Relaxed structures: RbTlS

In RbTlS, one S atom in 9 was replaced by N or I. All runs used one cell of 27 atoms, in which the atoms and the lattice relaxed.

RbTlS (P3m1), relaxed in r2SCAN:
{"group": "P3m1", "cell": {"a": 4.338, "c": 6.376}, "sites": [["Rb", "1a", 0, 0, 0.9921], ["S", "1b", "1/3", "2/3", 0.3048], ["Tl", "1c", "2/3", "1/3", 0.5273]]}

RbTlS (P3m1), relaxed in PBEsol:
{"group": "P3m1", "cell": {"a": 4.282, "c": 6.314}, "sites": [["Rb", "1a", 0, 0, 0.0074], ["S", "1c", "2/3", "1/3", 0.6956], ["Tl", "1b", "1/3", "2/3", 0.4729]]}

RbTlS (P3m1), relaxed in r2SCAN+rVV10:
{"group": "P3m1", "cell": {"a": 4.275, "c": 6.329}, "sites": [["Rb", "1a", 0, 0, 0.9879], ["S", "1b", "1/3", "2/3", 0.3053], ["Tl", "1c", "2/3", "1/3", 0.5309]]}

N substituting for S in RbTlS (P3m1), 1 in 9, spin-polarized, relaxed in r2SCAN:
{"group": "R3m", "cell": {"a": 12.89, "c": 18.978}, "sites": [["N", "3a", 0, 0, 0.6556], ["Rb", "9b", 0.1054, 0.2108, 0.5544], ["Rb", "9b", 0.1084, 0.2168, 0.2227], ["Rb", "9b", 0.1097, 0.5549, 0.551], ["S", "3a", 0, 0, 0.3334], ["S", "3a", 0, 0, 0.9881], ["S", "18c", 0.0015, 0.3313, 0.6572], ["Tl", "9b", 0.1933, 0.0967, 0.7234], ["Tl", "9b", 0.2181, 0.4361, 0.0674], ["Tl", "9b", 0.2201, 0.11, 0.0651]]}

N substituting for S in RbTlS (P3m1), 1 in 9, spin-polarized, relaxed in PBEsol:
{"group": "R3m", "cell": {"a": 12.704, "c": 18.789}, "sites": [["N", "3a", 0, 0, 0.6552], ["Rb", "9b", 0.1053, 0.2105, 0.5546], ["Rb", "9b", 0.1087, 0.5544, 0.5511], ["Rb", "9b", 0.1095, 0.2189, 0.2223], ["S", "3a", 0, 0, 0.3309], ["S", "3a", 0, 0, 0.9871], ["S", "18c", 0.0015, 0.3311, 0.658], ["Tl", "9b", 0.1911, 0.0955, 0.723], ["Tl", "9b", 0.2189, 0.1094, 0.0654], ["Tl", "9b", 0.2191, 0.4383, 0.0673]]}

N substituting for S in RbTlS (P3m1), 1 in 9, spin-polarized, relaxed in HSE06:
{"group": "R3m", "cell": {"a": 12.948, "c": 19.138}, "sites": [["N", "3a", 0, 0, 0.6559], ["Rb", "9b", 0.1062, 0.2124, 0.5563], ["Rb", "9b", 0.1096, 0.2193, 0.2227], ["Rb", "9b", 0.1106, 0.5553, 0.5534], ["S", "3a", 0, 0, 0.3291], ["S", "3a", 0, 0, 0.9896], ["S", "18c", 0.0011, 0.3312, 0.6572], ["Tl", "9b", 0.1935, 0.0968, 0.7228], ["Tl", "9b", 0.2198, 0.4396, 0.0653], ["Tl", "9b", 0.2216, 0.1108, 0.0643]]}

I substituting for S in RbTlS (P3m1), 1 in 9, relaxed in r2SCAN:
{"group": "R3m", "cell": {"a": 13.343, "c": 18.868}, "sites": [["I", "3a", 0, 0, 0.7245], ["Rb", "9b", 0.1012, 0.2023, 0.5754], ["Rb", "9b", 0.1057, 0.5529, 0.8742], ["Rb", "9b", 0.1098, 0.5549, 0.5432], ["S", "3a", 0, 0, 0.3059], ["S", "3a", 0, 0, 0.9799], ["S", "18c", 0.009, 0.3379, 0.9855], ["Tl", "9b", 0.1804, 0.3608, 0.4082], ["Tl", "9b", 0.2015, 0.1008, 0.3929], ["Tl", "9b", 0.2164, 0.1082, 0.0558]]}

I substituting for S in RbTlS (P3m1), 1 in 9, relaxed in PBEsol:
{"group": "R3m", "cell": {"a": 13.128, "c": 18.729}, "sites": [["I", "3a", 0, 0, 0.7246], ["Rb", "9b", 0.1016, 0.2032, 0.5749], ["Rb", "9b", 0.105, 0.5525, 0.8748], ["Rb", "9b", 0.1088, 0.5544, 0.5432], ["S", "3a", 0, 0, 0.3053], ["S", "3a", 0, 0, 0.9782], ["S", "18c", 0.0091, 0.337, 0.9858], ["Tl", "9b", 0.1814, 0.3627, 0.4081], ["Tl", "9b", 0.2009, 0.1004, 0.393], ["Tl", "9b", 0.2151, 0.1075, 0.0558]]}

I substituting for S in RbTlS (P3m1), 1 in 9, relaxed in r2SCAN+rVV10:
{"group": "R3m", "cell": {"a": 13.155, "c": 18.629}, "sites": [["I", "3a", 0, 0, 0.7252], ["Rb", "9b", 0.0997, 0.1994, 0.5748], ["Rb", "9b", 0.1039, 0.552, 0.8723], ["Rb", "9b", 0.1086, 0.5543, 0.5409], ["S", "3a", 0, 0, 0.3048], ["S", "3a", 0, 0, 0.9782], ["S", "18c", 0.0087, 0.3375, 0.986], ["Tl", "9b", 0.1806, 0.3612, 0.4103], ["Tl", "9b", 0.2003, 0.1001, 0.3943], ["Tl", "9b", 0.2152, 0.1076, 0.0569]]}

I substituting for S in RbTlS (P3m1), 1 in 9, relaxed in HSE06:
{"group": "R3m", "cell": {"a": 13.465, "c": 19.288}, "sites": [["I", "3a", 0, 0, 0.7223], ["Rb", "9b", 0.1033, 0.2066, 0.5753], ["Rb", "9b", 0.1061, 0.5531, 0.8773], ["Rb", "9b", 0.109, 0.5545, 0.5482], ["S", "3a", 0, 0, 0.3048], ["S", "3a", 0, 0, 0.9805], ["S", "18c", 0.0083, 0.3395, 0.986], ["Tl", "9b", 0.1821, 0.3642, 0.4057], ["Tl", "9b", 0.204, 0.102, 0.3887], ["Tl", "9b", 0.2162, 0.1081, 0.0544]]}
